Relaxed structures: I41/a HfGeO4(001) on Fm-3m KCl(100)

4 cells of HfGeO4(001) on 5 of KCl(100), with [010] along [01-3]; the film is strained by +1.8% and +1.8% in the plane and −1.3% along its normal. The learned potential PET-MAD placed the film on the substrate, for up to three pairs of terminations. DFT then relaxed up to 6 Å on each side of the interface, with the rest of the substrate held and the rest of the film rigid, and the same atoms of each slab alone.

The interface (30 Cl, 28 Ge, 28 Hf, 30 K and 112 O atoms), relaxed in r2SCAN+rVV10:
228
Lattice="4.4126 8.8252 0 -8.8252 4.4126 0 0 0 50.4" pbc="T T F"
Cl -0.002 0.002 7.39
K -2.207 2.208 7.416
Cl -4.415 4.414 7.39
Cl -0.002 4.414 7.39
K -6.62 6.621 7.416
K -2.207 6.621 7.416
K 2.205 6.621 7.416
Cl -4.415 8.827 7.39
Cl -0.002 8.827 7.39
K -2.207 11.033 7.416
Cl -2.204 2.209 10.508
K -8.818 4.418 10.508
K -4.405 4.418 10.508
K 0.007 4.418 10.508
Cl -6.617 6.622 10.508
Cl -2.204 6.622 10.508
Cl 2.209 6.622 10.508
K -4.405 8.83 10.508
K 0.007 8.83 10.508
Cl -2.204 11.035 10.508
Cl 0 0 13.632
K -2.206 2.206 13.632
Cl -4.413 4.413 13.632
Cl 0 4.413 13.632
K -6.619 6.619 13.632
K -2.206 6.619 13.632
K 2.206 6.619 13.632
Cl -4.413 8.825 13.632
Cl 0 8.825 13.632
K -2.206 11.031 13.632
K 0 0 16.752
Cl -2.206 2.206 16.752
K -4.413 4.413 16.752
K 0 4.413 16.752
Cl -6.619 6.619 16.752
Cl -2.206 6.619 16.752
Cl 2.206 6.619 16.752
K -4.413 8.825 16.752
K 0 8.825 16.752
Cl -2.206 11.031 16.752
Cl -0.004 4.43 19.849
K -2.236 6.607 19.839
K -6.592 6.666 19.828
K -2.208 11.049 19.837
K -2.21 2.216 19.9
Cl -8.793 4.421 19.893
Cl -4.454 4.388 19.933
K 2.209 6.64 19.891
Cl -4.371 8.883 19.936
Cl -0.034 8.851 19.885
Cl -2.172 6.587 22.848
Cl -6.653 6.716 22.822
K -0.047 0.153 23.027
Cl -2.354 2.182 22.988
K 0 4.444 22.952
Cl 2.343 6.71 22.964
K 0.039 8.736 23.008
K -4.472 4.463 23.158
K -4.354 8.849 23.175
Cl -2.201 11.056 23.855
O -0.5 0.817 25.738
O 0.423 8.232 25.736
O -4.821 3.189 25.782
O -1.692 3.869 25.79
O 1.605 5.181 25.791
O -6.121 5.985 25.828
O -2.791 7.491 25.818
O -4.089 10.298 25.778
Ge -3.267 3.464 26.52
Ge -7.739 5.621 26.484
Ge -1.169 7.846 26.475
Ge -5.643 10.008 26.513
Hf -2.245 11.142 26.533
Hf 2.165 8.943 26.69
Hf -0.044 4.529 26.792
Hf -4.455 6.735 26.787
O -7.533 4.038 27.329
O -1.371 9.427 27.327
O -3.065 1.891 27.388
O 0.821 2.727 27.42
O -0.908 6.331 27.415
O 2.978 7.166 27.387
O -3.503 5.004 27.458
O -5.402 8.47 27.454
O -0.976 0.717 28.399
O -5.395 2.937 28.374
O 0.894 8.342 28.399
O -3.51 10.531 28.371
O -1.296 3.898 28.456
O 1.211 5.159 28.456
O -5.704 6.091 28.454
O -3.203 7.38 28.452
Ge -1.141 2.294 29.219
Ge -5.551 4.49 29.215
Hf -2.255 5.641 29.236
Ge 1.059 6.764 29.218
Hf -6.654 7.83 29.236
Ge -3.357 8.979 29.215
Hf -0.051 10.064 29.195
Hf -4.441 12.23 29.193
O -2.716 2.156 30.046
O -7.133 4.361 30.033
O 2.635 6.901 30.046
O -1.775 9.109 30.034
O 0.422 2.47 30.061
O -3.989 4.676 30.066
O -0.505 6.588 30.059
O -4.919 8.795 30.064
O -1.61 4.384 30.98
O 1.528 4.673 30.98
O -6.022 6.587 30.979
O -2.886 6.883 30.978
O 0.601 8.79 30.966
O 3.73 9.092 30.965
O -3.805 10.988 30.956
O -0.689 11.306 30.957
Hf -3.351 3.426 31.806
Ge -0.041 4.528 31.807
Hf -7.764 5.633 31.806
Ge -4.453 6.735 31.807
Hf -1.145 7.839 31.806
Ge 2.166 8.941 31.807
Hf -5.557 10.045 31.806
Ge -2.247 11.147 31.807
O -2.394 1.681 32.655
O 0.104 2.963 32.656
O -6.806 3.887 32.655
O -4.308 5.17 32.656
O -0.187 6.093 32.655
O 2.311 7.376 32.656
O -4.6 8.299 32.655
O -2.102 9.582 32.656
O -0.189 0.576 33.535
O -4.602 2.782 33.535
O -2.101 4.068 33.535
O 2.017 4.989 33.535
O -6.513 6.274 33.535
O -2.395 7.195 33.535
O 0.106 8.48 33.535
O -4.307 10.687 33.535
Hf -1.144 2.323 34.386
Hf -5.557 4.529 34.386
Ge -2.247 5.632 34.386
Hf 1.062 6.736 34.386
Ge -6.66 7.838 34.386
Hf -3.35 8.942 34.386
Ge -0.041 10.044 34.386
Ge -4.453 12.251 34.386
O 0.601 3.278 35.235
O -3.811 5.485 35.235
O -0.682 5.778 35.235
O 2.807 7.691 35.235
O -5.095 7.984 35.235
O -1.605 9.897 35.235
O 1.524 10.191 35.235
O -2.889 12.397 35.235
O -0.502 1.073 36.116
O -4.914 3.279 36.116
O -1.786 3.572 36.116
O 1.705 5.485 36.116
O -6.199 5.778 36.116
O -2.708 7.692 36.116
O 0.42 7.985 36.116
O -3.993 10.191 36.116
Ge -3.35 3.425 36.966
Hf -0.042 4.529 36.964
Ge -7.763 5.631 36.966
Hf -4.454 6.736 36.964
Ge -1.144 7.838 36.966
Hf 2.164 8.942 36.964
Ge -5.556 10.044 36.966
Hf -2.248 11.148 36.964
O -3.205 1.86 37.814
O 0.916 2.784 37.814
O -7.618 4.066 37.814
O -3.497 4.99 37.814
O -0.999 6.273 37.814
O 3.122 7.196 37.814
O -5.411 8.479 37.814
O -1.29 9.402 37.814
O -0.99 0.75 38.721
O -5.402 2.957 38.721
O -1.298 3.893 38.723
O 1.217 5.163 38.721
O -5.71 6.099 38.723
O -3.196 7.369 38.721
O 0.908 8.306 38.723
O -3.504 10.512 38.723
Ge -1.144 2.321 39.557
Ge -5.556 4.527 39.557
Hf -2.248 5.631 39.562
Ge 1.062 6.734 39.557
Hf -6.661 7.838 39.562
Ge -3.35 8.94 39.557
Hf -0.042 10.044 39.562
Hf -4.454 12.25 39.562
O 0.442 2.473 40.35
O -3.971 4.679 40.35
O 2.648 6.886 40.35
O -1.765 9.092 40.35
O -2.728 2.166 40.352
O -7.14 4.372 40.352
O -0.521 6.579 40.352
O -4.934 8.785 40.352
O -1.582 4.297 41.379
O 1.503 4.752 41.378
O -5.994 6.504 41.379
O -2.91 6.959 41.378
O 0.625 8.71 41.379
O 3.709 9.165 41.378
O -3.788 10.916 41.379
O -0.704 11.371 41.378
Hf -3.349 3.422 42.046
Hf -7.762 5.628 42.046
Hf -1.143 7.834 42.046
Hf -5.556 10.04 42.046
Ge -0.04 4.524 42.302
Ge -4.453 6.73 42.302
Ge 2.166 8.937 42.302
Ge -2.246 11.143 42.302
O -2.632 1.713 42.994
O 0.348 2.925 42.995
O -7.045 3.919 42.994
O -4.064 5.131 42.995
O -0.426 6.126 42.994
O 2.555 7.337 42.995
O -4.839 8.332 42.994
O -1.858 9.544 42.995

The strained slab of I41/a HfGeO4(001) alone (28 Ge, 28 Hf and 112 O atoms), relaxed in r2SCAN+rVV10:
168
Lattice="4.4126 8.8252 0 -8.8252 4.4126 0 0 0 30.24" pbc="T T F"
O -0.539 0.836 6.513
O -4.952 3.042 6.513
O -1.753 3.812 6.513
O 1.667 5.248 6.513
O -6.166 6.018 6.513
O -2.745 7.455 6.513
O 0.453 8.224 6.513
O -3.959 10.43 6.513
Ge -3.352 3.427 7.204
Ge -7.765 5.633 7.204
Ge -1.146 7.84 7.204
Ge -5.559 10.046 7.204
Hf -0.043 4.53 7.453
Hf -4.455 6.736 7.453
Hf 2.163 8.943 7.453
Hf -2.249 11.149 7.453
O -3.12 1.888 8.129
O 0.828 2.76 8.129
O -7.532 4.094 8.129
O -3.584 4.966 8.129
O -0.914 6.301 8.129
O 3.034 7.172 8.129
O -5.326 8.507 8.129
O -1.378 9.379 8.129
O -0.995 0.736 9.156
O -5.408 2.943 9.156
O -1.295 3.913 9.156
O 1.211 5.149 9.156
O -5.708 6.119 9.156
O -3.201 7.355 9.156
O 0.911 8.325 9.156
O -3.501 10.532 9.156
Ge -1.144 2.325 9.947
Ge -5.557 4.531 9.947
Hf -2.247 5.635 9.948
Ge 1.062 6.737 9.947
Hf -6.66 7.841 9.948
Ge -3.351 8.944 9.947
Hf -0.041 10.047 9.948
Hf -4.453 12.254 9.948
O -2.714 2.17 10.782
O 0.426 2.481 10.783
O -7.127 4.376 10.782
O -3.987 4.687 10.783
O -0.508 6.582 10.782
O 2.632 6.894 10.783
O -4.921 8.789 10.782
O -1.78 9.1 10.783
O -1.606 4.382 11.702
O 1.525 4.68 11.702
O -6.018 6.588 11.702
O -2.888 6.887 11.702
O 0.601 8.795 11.702
O 3.731 9.093 11.702
O -3.812 11.001 11.702
O -0.681 11.299 11.702
Hf -3.35 3.429 12.538
Ge -0.04 4.531 12.539
Hf -7.763 5.636 12.538
Ge -4.453 6.738 12.539
Hf -1.144 7.842 12.538
Ge 2.166 8.944 12.539
Hf -5.557 10.048 12.538
Ge -2.246 11.15 12.539
O -2.393 1.684 13.387
O 0.105 2.967 13.388
O -6.805 3.89 13.387
O -4.307 5.173 13.388
O -0.187 6.096 13.387
O 2.311 7.379 13.388
O -4.599 8.302 13.387
O -2.101 9.585 13.388
O -0.188 0.579 14.267
O -4.601 2.785 14.267
O -2.1 4.071 14.267
O 2.018 4.992 14.267
O -6.513 6.277 14.267
O -2.395 7.198 14.267
O 0.106 8.483 14.267
O -4.306 10.69 14.267
Hf -1.143 2.326 15.117
Hf -5.556 4.533 15.117
Ge -2.246 5.635 15.118
Hf 1.063 6.739 15.117
Ge -6.659 7.841 15.118
Hf -3.35 8.945 15.117
Ge -0.04 10.047 15.118
Ge -4.453 12.254 15.118
O 0.602 3.281 15.967
O -3.811 5.488 15.967
O -0.682 5.781 15.967
O 2.808 7.694 15.967
O -5.094 7.987 15.967
O -1.604 9.9 15.967
O 1.524 10.194 15.967
O -2.888 12.4 15.967
O -0.501 1.076 16.848
O -4.914 3.282 16.848
O -1.786 3.575 16.847
O 1.705 5.489 16.848
O -6.198 5.781 16.847
O -2.707 7.695 16.848
O 0.421 7.988 16.847
O -3.992 10.194 16.847
Ge -3.349 3.428 17.697
Hf -0.041 4.533 17.696
Ge -7.762 5.635 17.697
Hf -4.454 6.739 17.696
Ge -1.143 7.841 17.697
Hf 2.165 8.945 17.696
Ge -5.556 10.047 17.697
Hf -2.247 11.152 17.696
O -3.204 1.863 18.546
O 0.917 2.787 18.545
O -7.617 4.07 18.546
O -3.496 4.993 18.545
O -0.998 6.276 18.546
O 3.123 7.199 18.545
O -5.411 8.482 18.546
O -1.29 9.406 18.545
O -0.989 0.753 19.453
O -5.402 2.96 19.453
O -1.297 3.896 19.454
O 1.217 5.166 19.453
O -5.71 6.102 19.454
O -3.195 7.372 19.453
O 0.909 8.309 19.454
O -3.503 10.515 19.454
Ge -1.143 2.324 20.289
Ge -5.556 4.531 20.289
Hf -2.247 5.634 20.294
Ge 1.063 6.737 20.289
Hf -6.66 7.841 20.294
Ge -3.349 8.943 20.289
Hf -0.041 10.047 20.294
Hf -4.454 12.253 20.294
O -2.727 2.169 21.084
O 0.442 2.476 21.082
O -7.139 4.375 21.084
O -3.97 4.682 21.082
O -0.521 6.582 21.084
O 2.649 6.889 21.082
O -4.933 8.788 21.084
O -1.764 9.095 21.082
O -1.581 4.301 22.111
O 1.503 4.756 22.11
O -5.994 6.507 22.111
O -2.909 6.962 22.11
O 0.625 8.713 22.111
O 3.709 9.168 22.11
O -3.787 10.919 22.111
O -0.703 11.374 22.11
Hf -3.349 3.425 22.778
Hf -7.761 5.631 22.778
Hf -1.142 7.837 22.778
Hf -5.555 10.044 22.778
Ge -0.039 4.527 23.033
Ge -4.452 6.734 23.033
Ge 2.167 8.94 23.033
Ge -2.246 11.146 23.033
O -2.632 1.716 23.725
O 0.349 2.928 23.727
O -7.044 3.922 23.725
O -4.064 5.134 23.727
O -0.425 6.129 23.725
O 2.555 7.34 23.727
O -4.838 8.335 23.725
O -1.857 9.547 23.727
